Relaxed structures from a DFT study of the Σ21 (4-21)[11-2] symmetric tilt grain boundary in fcc Ag

They can include metastable forms and reference structures, such as a clean host or a free molecule. Learned potentials proposed many of the starting structures, and made any amorphous part.

One form of the boundary (Ag54), relaxed in r2SCAN:
{"group": "P2_1/m", "cell": {"a": 5.028, "b": 24.744, "c": 7.68, "beta": 90.0}, "sites": [["Ag", "2e", 0.0414, 0.25, 0.5349], ["Ag", "2e", 0.2442, 0.25, 0.1814], ["Ag", "2e", 0.4009, 0.25, 0.8255], ["Ag", "4f", 0.0868, 0.5952, 0.9584], ["Ag", "4f", 0.0893, 0.0109, 0.8169], ["Ag", "4f", 0.0932, 0.1189, 0.6674], ["Ag", "4f", 0.0934, 0.6965, 0.109], ["Ag", "4f", 0.2408, 0.1405, 0.3217], ["Ag", "4f", 0.2488, 0.0275, 0.4626], ["Ag", "4f", 0.2533, 0.6931, 0.7527], ["Ag", "4f", 0.2555, 0.5826, 0.6089], ["Ag", "4f", 0.4098, 0.5653, 0.2545], ["Ag", "4f", 0.4101, 0.1486, 0.9719], ["Ag", "4f", 0.4118, 0.0429, 0.1112], ["Ag", "4f", 0.4128, 0.6752, 0.4079]]}

One form of the boundary (Ag56), relaxed in r2SCAN:
{"group": "P2_1/m", "cell": {"a": 5.028, "b": 25.723, "c": 7.68, "beta": 90.0}, "sites": [["Ag", "2a", 0, 0, 0], ["Ag", "2e", 0.1228, 0.75, 0.3567], ["Ag", "2e", 0.3292, 0.75, 0.0025], ["Ag", "2e", 0.4892, 0.75, 0.645], ["Ag", "4f", 0.0011, 0.6013, 0.8616], ["Ag", "4f", 0.0048, 0.1986, 0.2884], ["Ag", "4f", 0.1682, 0.1952, 0.9303], ["Ag", "4f", 0.1721, 0.517, 0.6416], ["Ag", "4f", 0.1728, 0.0887, 0.7874], ["Ag", "4f", 0.1774, 0.6222, 0.4915], ["Ag", "4f", 0.325, 0.6446, 0.1444], ["Ag", "4f", 0.3266, 0.0703, 0.4305], ["Ag", "4f", 0.3274, 0.1765, 0.5843], ["Ag", "4f", 0.3289, 0.5357, 0.2842], ["Ag", "4f", 0.4982, 0.6527, 0.7933], ["Ag", "4f", 0.4996, 0.5512, 0.9303]]}

One form of the boundary (Ag114), relaxed in r2SCAN:
114
Lattice="5.0276 7.6798 0 -5.0276 7.6798 0 0 0 26.1968" pbc="T T T"
Ag -3.363 6.566 0.182
Ag 1.663 6.58 0.164
Ag -2.514 3.84 0.594
Ag 2.514 3.84 0.594
Ag -1.663 8.78 1.025
Ag 3.363 8.794 1.006
Ag -0.838 13.691 1.514
Ag -0.848 6.009 1.556
Ag -0.002 10.985 1.919
Ag -0.01 3.302 1.957
Ag 0.849 8.262 2.329
Ag -4.164 8.241 2.359
Ag -3.355 5.446 2.89
Ag 1.666 5.451 2.857
Ag -2.505 10.443 3.245
Ag 2.523 10.457 3.265
Ag -1.651 7.643 3.73
Ag 3.389 7.662 3.656
Ag -0.881 12.624 4.323
Ag -0.867 4.953 4.41
Ag 0.002 2.227 4.612
Ag 0.003 9.944 4.591
Ag 0.912 7.17 4.914
Ag -4.236 7.085 4.974
Ag 1.713 4.353 5.639
Ag 1.64 12.07 5.692
Ag -2.511 9.311 5.794
Ag 2.52 9.254 5.793
Ag 0.002 0.889 7.143
Ag -0.982 3.524 7.143
Ag 0.011 5.98 7.143
Ag 2.95 6.573 7.143
Ag -2.562 6.754 7.143
Ag -0.023 8.768 7.143
Ag -0.859 11.539 7.143
Ag -2.511 9.311 8.493
Ag 2.52 9.254 8.494
Ag 1.713 4.353 8.648
Ag 1.64 12.07 8.595
Ag -4.236 7.085 9.313
Ag 0.912 7.17 9.373
Ag 0.002 2.227 9.675
Ag 0.003 9.944 9.696
Ag -0.867 4.953 9.877
Ag -0.881 12.624 9.964
Ag -1.651 7.643 10.557
Ag 3.389 7.662 10.631
Ag -2.505 10.443 11.042
Ag 2.523 10.457 11.022
Ag -3.355 5.446 11.397
Ag 1.666 5.451 11.43
Ag -4.164 8.241 11.928
Ag 0.849 8.262 11.958
Ag -0.01 3.302 12.33
Ag -0.002 10.985 12.368
Ag -0.848 6.009 12.731
Ag -0.838 13.691 12.773
Ag -1.663 8.78 13.262
Ag 3.363 8.794 13.281
Ag -2.514 3.84 13.693
Ag 2.514 3.84 13.693
Ag -3.363 6.566 14.105
Ag 1.663 6.58 14.123
Ag 0.838 1.669 14.612
Ag 0.848 9.35 14.654
Ag 0.002 4.374 15.018
Ag 0.01 12.058 15.055
Ag -0.849 7.098 15.427
Ag 4.164 7.119 15.458
Ag -1.666 9.909 15.955
Ag 3.355 9.913 15.988
Ag 2.505 4.917 16.343
Ag -2.523 4.902 16.363
Ag -3.389 7.698 16.755
Ag 1.651 7.717 16.828
Ag 0.881 2.736 17.421
Ag 0.867 10.407 17.508
Ag -0.003 5.416 17.689
Ag -0.002 13.132 17.71
Ag -0.912 8.19 18.013
Ag 4.236 8.274 18.073
Ag -1.713 11.006 18.737
Ag -1.64 3.289 18.791
Ag 2.511 6.049 18.892
Ag -2.52 6.106 18.891
Ag 0.859 3.821 20.242
Ag 0.023 6.591 20.242
Ag 2.562 8.605 20.242
Ag -2.95 8.787 20.242
Ag -0.011 9.379 20.242
Ag 0.982 11.836 20.242
Ag -0.002 14.471 20.242
Ag 2.511 6.049 21.591
Ag -2.52 6.106 21.592
Ag -1.64 3.289 21.693
Ag -1.713 11.006 21.746
Ag 4.236 8.274 22.411
Ag -0.912 8.19 22.471
Ag -0.003 5.416 22.794
Ag -0.002 13.132 22.774
Ag 0.867 10.407 22.976
Ag 0.881 2.736 23.062
Ag -3.389 7.698 23.729
Ag 1.651 7.717 23.655
Ag -2.523 4.902 24.12
Ag 2.505 4.917 24.141
Ag -1.666 9.909 24.528
Ag 3.355 9.913 24.495
Ag 4.164 7.119 25.026
Ag -0.849 7.098 25.057
Ag 0.01 12.058 25.428
Ag 0.002 4.374 25.466
Ag 0.848 9.35 25.829
Ag 0.838 1.669 25.871

One form of the boundary (Ag56), relaxed in r2SCAN:
{"group": "P2_1/c", "cell": {"a": 5.028, "b": 25.623, "c": 9.179, "beta": 123.21}, "sites": [["Ag", "4e", 0.0378, 0.6501, 0.4634], ["Ag", "4e", 0.0519, 0.6894, 0.7621], ["Ag", "4e", 0.0836, 0.6122, 0.1784], ["Ag", "4e", 0.0952, 0.2193, 0.4612], ["Ag", "4e", 0.1449, 0.5786, 0.8906], ["Ag", "4e", 0.1899, 0.5444, 0.606], ["Ag", "4e", 0.2378, 0.508, 0.3228], ["Ag", "4e", 0.2856, 0.026, 0.5362], ["Ag", "4e", 0.3364, 0.0603, 0.2476], ["Ag", "4e", 0.3805, 0.0975, 0.9621], ["Ag", "4e", 0.4159, 0.1307, 0.6775], ["Ag", "4e", 0.4555, 0.698, 0.3841], ["Ag", "4e", 0.4795, 0.7309, 0.6699], ["Ag", "4e", 0.492, 0.163, 0.3915]]}

One form of the boundary (Ag56), relaxed in r2SCAN:
{"group": "P2_1/c", "cell": {"a": 5.028, "b": 25.622, "c": 9.179, "beta": 123.21}, "sites": [["Ag", "4e", 0.0081, 0.163, 0.1083], ["Ag", "4e", 0.0204, 0.7309, 0.8303], ["Ag", "4e", 0.0444, 0.698, 0.1161], ["Ag", "4e", 0.0842, 0.1307, 0.8223], ["Ag", "4e", 0.1195, 0.0975, 0.5378], ["Ag", "4e", 0.1637, 0.0603, 0.2523], ["Ag", "4e", 0.2144, 0.026, 0.9637], ["Ag", "4e", 0.2621, 0.508, 0.1772], ["Ag", "4e", 0.3101, 0.5444, 0.8941], ["Ag", "4e", 0.355, 0.5786, 0.6095], ["Ag", "4e", 0.4049, 0.2193, 0.0386], ["Ag", "4e", 0.4163, 0.6122, 0.3217], ["Ag", "4e", 0.448, 0.6894, 0.738], ["Ag", "4e", 0.4621, 0.6501, 0.0367]]}

The cleaved cell (Ag54), relaxed in r2SCAN:
54
Lattice="5.0276 0 0 0 7.6798 0 0 0 37.7448" pbc="T T F"
Ag 2.076 6.382 6.983
Ag 1.272 1.406 7.4
Ag 0.46 4.15 7.76
Ag 4.601 6.896 8.132
Ag 3.792 1.964 8.573
Ag 2.978 4.666 9.014
Ag 2.135 7.448 9.547
Ag 1.281 2.526 9.981
Ag 0.434 5.256 10.41
Ag 4.624 0.321 10.87
Ag 3.784 3.062 11.315
Ag 2.944 5.786 11.742
Ag 2.097 0.875 12.214
Ag 1.274 3.613 12.675
Ag 0.439 6.34 13.078
Ag 4.607 1.439 13.561
Ag 3.803 4.185 14.025
Ag 2.961 6.893 14.402
Ag 2.093 1.997 14.923
Ag 1.316 4.729 15.396
Ag 0.449 7.426 15.705
Ag 4.597 2.604 16.256
Ag 3.838 5.268 16.823
Ag 2.976 0.274 17.029
Ag 2.13 3.171 17.674
Ag 1.286 5.832 18.122
Ag 0.47 0.909 18.216
Ag 4.85 3.576 19.495
Ag 3.002 1.36 19.56
Ag 3.8 6.291 19.557
Ag 0.442 0.788 20.868
Ag 1.262 5.735 20.949
Ag 2.019 3.077 21.45
Ag 2.933 0.168 22.053
Ag 3.798 5.144 22.243
Ag 4.517 2.479 22.831
Ag 0.389 7.315 23.388
Ag 1.244 4.627 23.701
Ag 2.021 1.884 24.164
Ag 2.898 6.775 24.669
Ag 3.734 4.066 25.057
Ag 4.539 1.321 25.532
Ag 0.371 6.221 26.018
Ag 1.212 3.504 26.418
Ag 2.045 0.765 26.867
Ag 2.887 5.696 27.336
Ag 3.736 2.972 27.757
Ag 4.582 0.213 28.197
Ag 0.402 5.106 28.732
Ag 1.217 2.407 29.165
Ag 2.023 7.338 29.608
Ag 2.911 4.593 29.987
Ag 3.723 1.851 30.339
Ag 4.523 6.823 30.762

The cleaved cell (Ag54), relaxed in r2SCAN:
54
Lattice="5.0276 0 0 0 7.6798 0 0 0 37.7448" pbc="T T F"
Ag 2.942 4.713 6.775
Ag 2.126 7.43 7.208
Ag 1.325 2.498 7.579
Ag 0.438 5.234 7.92
Ag 4.646 0.314 8.379
Ag 3.844 3.022 8.837
Ag 3.002 5.779 9.333
Ag 2.13 0.876 9.79
Ag 1.302 3.61 10.25
Ag 0.467 6.33 10.639
Ag 4.622 1.421 11.115
Ag 3.816 4.162 11.593
Ag 2.974 6.871 11.971
Ag 2.099 1.975 12.49
Ag 1.321 4.714 12.966
Ag 0.455 7.41 13.27
Ag 4.602 2.581 13.819
Ag 3.852 5.249 14.38
Ag 2.985 0.256 14.592
Ag 2.135 3.154 15.237
Ag 1.302 5.82 15.702
Ag 0.483 0.89 15.785
Ag 4.857 3.576 17.043
Ag 3.019 1.353 17.121
Ag 3.818 6.287 17.112
Ag 0.456 0.802 18.44
Ag 1.276 5.741 18.519
Ag 2.053 3.084 19.007
Ag 2.952 0.182 19.62
Ag 3.816 5.169 19.834
Ag 4.548 2.503 20.395
Ag 0.418 7.329 20.952
Ag 1.284 4.64 21.262
Ag 2.055 1.901 21.735
Ag 2.929 6.805 22.251
Ag 3.778 4.089 22.627
Ag 4.573 1.341 23.098
Ag 0.408 6.252 23.584
Ag 1.244 3.519 23.985
Ag 2.057 0.784 24.451
Ag 2.917 5.7 24.902
Ag 3.746 2.959 25.335
Ag 4.573 0.224 25.802
Ag 0.4 5.147 26.244
Ag 1.226 2.41 26.697
Ag 2.076 7.347 27.139
Ag 2.925 4.602 27.564
Ag 3.749 1.842 28.083
Ag 4.592 6.838 28.489
Ag 0.407 4.005 28.942
Ag 1.256 1.302 29.371
Ag 2.064 6.268 29.813
Ag 2.885 3.541 30.183
Ag 4.574 5.66 30.969
